Relaxed surfaces of VNb3O4 (Pm-3n)

Miller indices refer to the conventional cell with roughly a = 8.3 Å. A slab's termination, or an adsorbate's site, needn't be the most stable one. Unless it was free, the lattice is the bulk crystal's, which may come from another functional.

A (100) slab (36 Nb, 48 O and 12 V atoms, net moment 15.2 μB), relaxed in r2SCAN with the first 48 atoms held:
96
Lattice="8.3215 0 0 0 8.3215 0 0 0 29.3577" pbc="T T F"
O 2.08 2.074 5.788
O 6.242 2.074 5.788
O 2.08 6.248 5.788
O 6.242 6.248 5.788
V 2.081 0 6.188
V 6.241 0 6.188
Nb 0 2.062 6.182
Nb 4.161 2.05 6.19
Nb 2.086 4.161 6.195
Nb 6.236 4.161 6.195
Nb 0 6.26 6.182
Nb 4.161 6.271 6.19
Nb 0 0 8.145
Nb 4.161 0 8.137
V 0 4.161 8.102
Nb 4.161 4.161 8.117
O 2.083 0 8.198
O 6.239 0 8.198
O 0 2.103 8.176
O 4.161 2.079 8.202
O 2.061 4.161 8.192
O 6.261 4.161 8.192
O 0 6.218 8.176
O 4.161 6.242 8.202
Nb 2.083 0 10.301
Nb 6.238 0 10.301
Nb 0 2.083 10.301
O 2.095 2.083 10.301
V 4.161 2.08 10.301
O 6.226 2.083 10.301
Nb 2.08 4.161 10.301
Nb 6.241 4.161 10.301
Nb 0 6.238 10.301
O 2.095 6.239 10.301
V 4.161 6.241 10.301
O 6.226 6.239 10.301
Nb 0 0 12.384
O 2.083 0 12.396
Nb 4.161 0 12.381
O 6.239 0 12.396
O 0 2.095 12.384
O 4.161 2.078 12.366
V 0 4.161 12.381
O 2.065 4.161 12.379
Nb 4.161 4.161 12.378
O 6.256 4.161 12.379
O 0 6.226 12.384
O 4.161 6.244 12.366
V 2.091 0 14.467
V 6.231 0 14.467
Nb 0 2.08 14.474
O 2.08 2.064 14.452
Nb 4.161 2.073 14.47
O 6.241 2.064 14.452
Nb 2.08 4.161 14.473
Nb 6.241 4.161 14.473
Nb 0 6.242 14.474
Nb 4.161 6.249 14.47
O 2.08 6.257 14.452
O 6.241 6.257 14.452
Nb 0 0 16.519
O 2.085 0 16.516
Nb 4.161 0 16.505
O 6.236 0 16.516
O 0 2.096 16.534
V 0 4.161 16.513
O 2.068 4.161 16.537
Nb 4.161 4.161 16.538
O 6.254 4.161 16.537
O 0 6.225 16.534
O 4.161 2.077 16.59
O 4.161 6.245 16.59
Nb 2.084 0 18.642
Nb 6.237 0 18.642
O 2.134 2.083 18.556
O 6.187 2.083 18.556
O 2.134 6.238 18.556
O 6.187 6.238 18.556
Nb 0 2.069 18.672
V 4.161 2.108 18.687
Nb 2.129 4.161 18.674
Nb 6.193 4.161 18.674
V 4.161 6.213 18.687
Nb 0 6.252 18.672
Nb 4.161 0 20.527
Nb 0 0 20.589
O 4.161 2.073 20.584
V 0 4.161 20.608
Nb 4.161 4.161 20.561
O 4.161 6.248 20.584
O 2.097 0 20.679
O 6.224 0 20.679
O 0 2.08 20.661
O 2.101 4.161 20.668
O 6.221 4.161 20.668
O 0 6.242 20.661

A (100) slab with H added as an adsorbate (1 H, 36 Nb, 48 O and 12 V atoms, net moment 15.5 μB), relaxed in r2SCAN with the first 48 atoms held:
97
Lattice="8.3215 0 0 0 8.3215 0 0 0 29.3577" pbc="T T F"
O 2.098 0 6.172
O 6.224 0 6.172
O 0 2.081 6.191
V 0 4.161 6.246
O 2.102 4.161 6.187
O 6.22 4.161 6.187
O 0 6.24 6.191
Nb 0 0 6.263
Nb 4.161 0 6.33
O 4.161 2.074 6.28
Nb 4.161 4.161 6.299
O 4.161 6.248 6.28
Nb 2.085 0 8.211
Nb 6.236 0 8.211
Nb 0 2.071 8.182
V 4.161 2.105 8.176
Nb 2.128 4.161 8.184
Nb 6.193 4.161 8.184
V 4.161 6.217 8.176
Nb 0 6.25 8.182
O 2.135 2.084 8.296
O 6.187 2.084 8.296
O 2.135 6.238 8.296
O 6.187 6.238 8.296
Nb 0 0 10.319
O 2.083 0 10.331
Nb 4.161 0 10.316
O 6.239 0 10.331
O 0 2.095 10.318
O 4.161 2.078 10.301
V 0 4.161 10.316
O 2.065 4.161 10.313
Nb 4.161 4.161 10.313
O 6.256 4.161 10.313
O 0 6.226 10.318
O 4.161 6.244 10.301
V 2.08 0 12.396
V 6.241 0 12.396
Nb 0 2.08 12.396
O 2.078 2.065 12.396
Nb 4.161 2.078 12.396
O 6.244 2.065 12.396
Nb 2.078 4.161 12.396
Nb 6.244 4.161 12.396
Nb 0 6.241 12.396
Nb 4.161 6.244 12.396
O 2.078 6.256 12.396
O 6.244 6.256 12.396
Nb 0 0 14.507
O 2.082 0 14.464
Nb 4.161 0 14.509
O 6.239 0 14.464
O 0 2.096 14.484
O 4.161 2.078 14.496
V 0 4.161 14.513
O 2.063 4.161 14.488
Nb 4.161 4.161 14.503
O 6.258 4.161 14.488
O 0 6.226 14.484
O 4.161 6.244 14.496
Nb 2.08 0 16.546
Nb 6.24 0 16.546
Nb 0 2.089 16.547
Nb 2.082 4.161 16.543
Nb 6.239 4.161 16.543
Nb 0 6.233 16.546
O 2.095 2.085 16.607
V 4.16 2.077 16.553
O 6.226 2.085 16.607
O 2.095 6.236 16.607
V 4.16 6.245 16.553
O 6.226 6.236 16.607
Nb 0 0 18.724
O 2.082 0 18.66
Nb 4.16 0 18.713
O 6.239 0 18.66
O 0 2.103 18.685
O 4.161 2.079 18.657
O 2.062 4.161 18.667
Nb 4.161 4.161 18.734
O 6.259 4.161 18.667
O 0 6.219 18.685
O 4.161 6.243 18.657
V 0 4.161 18.766
V 2.11 0 20.674
V 6.21 0 20.675
Nb 0 2.046 20.676
Nb 4.161 2.037 20.672
Nb 2.084 4.161 20.658
Nb 6.237 4.161 20.658
Nb 0 6.275 20.676
Nb 4.161 6.285 20.672
O 2.074 2.078 21.052
O 6.247 2.078 21.052
O 2.074 6.244 21.051
O 6.247 6.244 21.053
H 4.158 0 21.314

A (100) slab with H added as an adsorbate (1 H, 36 Nb, 48 O and 12 V atoms, net moment 15.2 μB), relaxed in r2SCAN with the first 48 atoms held:
97
Lattice="8.3215 0 0 0 8.3215 0 0 0 29.3577" pbc="T T F"
O 2.098 0 6.172
O 6.224 0 6.172
O 0 2.081 6.191
V 0 4.161 6.246
O 2.102 4.161 6.187
O 6.22 4.161 6.187
O 0 6.24 6.191
Nb 0 0 6.263
Nb 4.161 0 6.33
O 4.161 2.074 6.28
Nb 4.161 4.161 6.299
O 4.161 6.248 6.28
Nb 2.085 0 8.211
Nb 6.236 0 8.211
Nb 0 2.071 8.182
V 4.161 2.105 8.176
Nb 2.128 4.161 8.184
Nb 6.193 4.161 8.184
V 4.161 6.217 8.176
Nb 0 6.25 8.182
O 2.135 2.084 8.296
O 6.187 2.084 8.296
O 2.135 6.238 8.296
O 6.187 6.238 8.296
Nb 0 0 10.319
O 2.083 0 10.331
Nb 4.161 0 10.316
O 6.239 0 10.331
O 0 2.095 10.318
O 4.161 2.078 10.301
V 0 4.161 10.316
O 2.065 4.161 10.313
Nb 4.161 4.161 10.313
O 6.256 4.161 10.313
O 0 6.226 10.318
O 4.161 6.244 10.301
V 2.08 0 12.396
V 6.241 0 12.396
Nb 0 2.08 12.396
O 2.078 2.065 12.396
Nb 4.161 2.078 12.396
O 6.244 2.065 12.396
Nb 2.078 4.161 12.396
Nb 6.244 4.161 12.396
Nb 0 6.241 12.396
Nb 4.161 6.244 12.396
O 2.078 6.256 12.396
O 6.244 6.256 12.396
Nb 0 0 14.505
O 2.082 0 14.464
Nb 4.161 0 14.504
O 6.239 0 14.464
O 0 2.097 14.484
O 4.161 2.078 14.497
V 0 4.161 14.516
O 2.063 4.161 14.488
Nb 4.161 4.161 14.506
O 6.258 4.161 14.488
O 0 6.225 14.484
O 4.161 6.244 14.497
Nb 2.083 0 16.549
Nb 6.238 0 16.549
Nb 0 2.087 16.545
Nb 2.083 4.161 16.542
Nb 6.238 4.161 16.542
Nb 0 6.234 16.545
O 2.095 2.085 16.607
V 4.161 2.079 16.555
O 6.226 2.085 16.607
O 2.095 6.236 16.607
V 4.161 6.243 16.555
O 6.226 6.236 16.607
Nb 0 0 18.715
O 2.081 0 18.66
Nb 4.161 0 18.723
O 6.24 0 18.66
O 0 2.103 18.68
O 4.161 2.081 18.657
O 2.062 4.161 18.668
Nb 4.16 4.161 18.738
O 6.259 4.161 18.668
O 0 6.22 18.681
O 4.161 6.241 18.657
V 0 4.161 18.76
V 2.074 0 20.669
V 6.248 0 20.67
Nb 0 2.084 20.674
Nb 4.161 2.06 20.667
Nb 2.07 4.161 20.666
Nb 6.251 4.161 20.667
Nb 0 6.237 20.675
Nb 4.161 6.262 20.667
O 2.083 2.069 21.05
O 6.238 2.068 21.05
O 2.083 6.253 21.05
O 6.238 6.253 21.05
H -0.001 4.162 21.413
